Relaxed surfaces of CdZn3Se4 (I-42m)

Miller indices refer to the conventional cell with roughly a = 5.8 Å, c = 11.5 Å. A slab's termination, or an adsorbate's site, needn't be the most stable one. Unless it was free, the lattice is the bulk crystal's, which may come from another functional.

A (110) slab (3 Cd, 12 Se and 9 Zn atoms), relaxed in r2SCAN+rVV10 with the first 8 atoms held:
24
Lattice="7.0364 0 0 -2.3214 6.6424 0 0 0 24.6754" pbc="T T F"
Zn 0 0 11.263
Se -0.112 2.438 11.263
Cd 2.357 3.321 11.263
Se 2.376 5.944 11.263
Se -1.096 5.772 13.186
Zn 3.518 0 13.299
Zn -1.161 3.321 13.299
Se 3.583 2.451 13.413
Se -0.078 2.7 7.05
Se 2.14 5.825 7.05
Cd 6.725 0.221 7.643
Zn 2.032 3.552 7.693
Se 3.597 2.441 9.105
Zn -1.119 3.3 9.159
Zn 1.231 6.61 9.159
Se -1.068 5.753 9.366
Se 0.053 2.582 15.296
Se 2.295 5.74 15.296
Zn 2.407 3.286 15.43
Cd -2.253 6.594 15.441
Zn 3.201 0.202 16.887
Zn 5.581 3.554 16.887
Se 3.495 2.514 17.462
Se -1.116 5.787 17.669

A (102) slab (6 Cd, 24 Se and 18 Zn atoms), relaxed in r2SCAN+rVV10:
48
Lattice="5.7599 0 0 0 16.2602 0 0 0 24.7527" pbc="T T F"
Se 1.626 8.132 6.987
Se 1.291 4.188 7.113
Se 1.365 16.089 7.138
Se 1.399 12.139 7.213
Cd 2.55 2.032 7.751
Zn 2.557 6.091 7.792
Zn 2.567 10.156 7.804
Zn 2.543 14.138 7.835
Cd 0.119 8.114 9.128
Zn 0.108 4.036 9.225
Zn 0.078 12.161 9.247
Zn 0.104 16.215 9.199
Se 4.461 14.197 9.269
Se 4.506 1.99 9.446
Se 4.351 5.978 9.377
Se 4.329 10.227 9.405
Se 1.62 4.031 11.202
Se 1.426 0.066 11.304
Se 1.43 12.052 11.332
Zn 2.98 1.979 11.4
Zn 2.963 6.077 11.407
Se 1.562 8.081 11.383
Zn 2.944 10.111 11.446
Cd 2.962 14.193 11.447
Cd 0.082 4.014 13.305
Zn 0.065 8.096 13.307
Zn 0.083 12.13 13.346
Se 4.306 1.88 13.448
Se 4.31 6.155 13.421
Se 4.442 10.126 13.369
Zn 0.1 16.228 13.353
Se 4.5 14.176 13.551
Se 1.449 7.98 15.348
Se 1.626 16.217 15.306
Se 1.471 12.228 15.376
Se 1.581 4.01 15.484
Zn 2.958 6.046 15.505
Zn 2.987 14.171 15.527
Zn 2.984 1.992 15.553
Cd 2.999 10.093 15.625
Zn 5.423 4.069 16.918
Zn 5.447 8.051 16.948
Zn 5.437 12.116 16.961
Cd 5.43 16.175 17.002
Se 4.279 6.068 17.539
Se 4.245 2.118 17.615
Se 4.171 14.019 17.64
Se 4.506 10.075 17.766

A (001) slab (3 Cd, 12 Se and 9 Zn atoms), relaxed in r2SCAN+rVV10:
24
Lattice="5.7599 0 0 0 5.7599 0 0 0 31.5934" pbc="T T F"
Zn 0 2.88 8.392
Se 4.088 1.376 8.482
Se 1.672 4.383 8.482
Cd 0 0 10.043
Zn 2.88 2.88 10.034
Se 1.512 1.53 11.56
Se 4.248 4.23 11.56
Zn 2.88 0 12.915
Zn 0 2.88 12.938
Se 4.396 1.356 14.294
Se 1.364 4.403 14.294
Zn 0 0 15.797
Cd 2.88 2.88 15.797
Se 1.364 1.356 17.3
Se 4.396 4.403 17.3
Zn 2.88 0 18.679
Zn 0 2.88 18.655
Se 4.248 1.53 20.034
Se 1.512 4.23 20.034
Cd 0 0 21.55
Zn 2.88 2.88 21.559
Se 1.672 1.376 23.111
Se 4.088 4.383 23.111
Zn 0 2.88 23.201
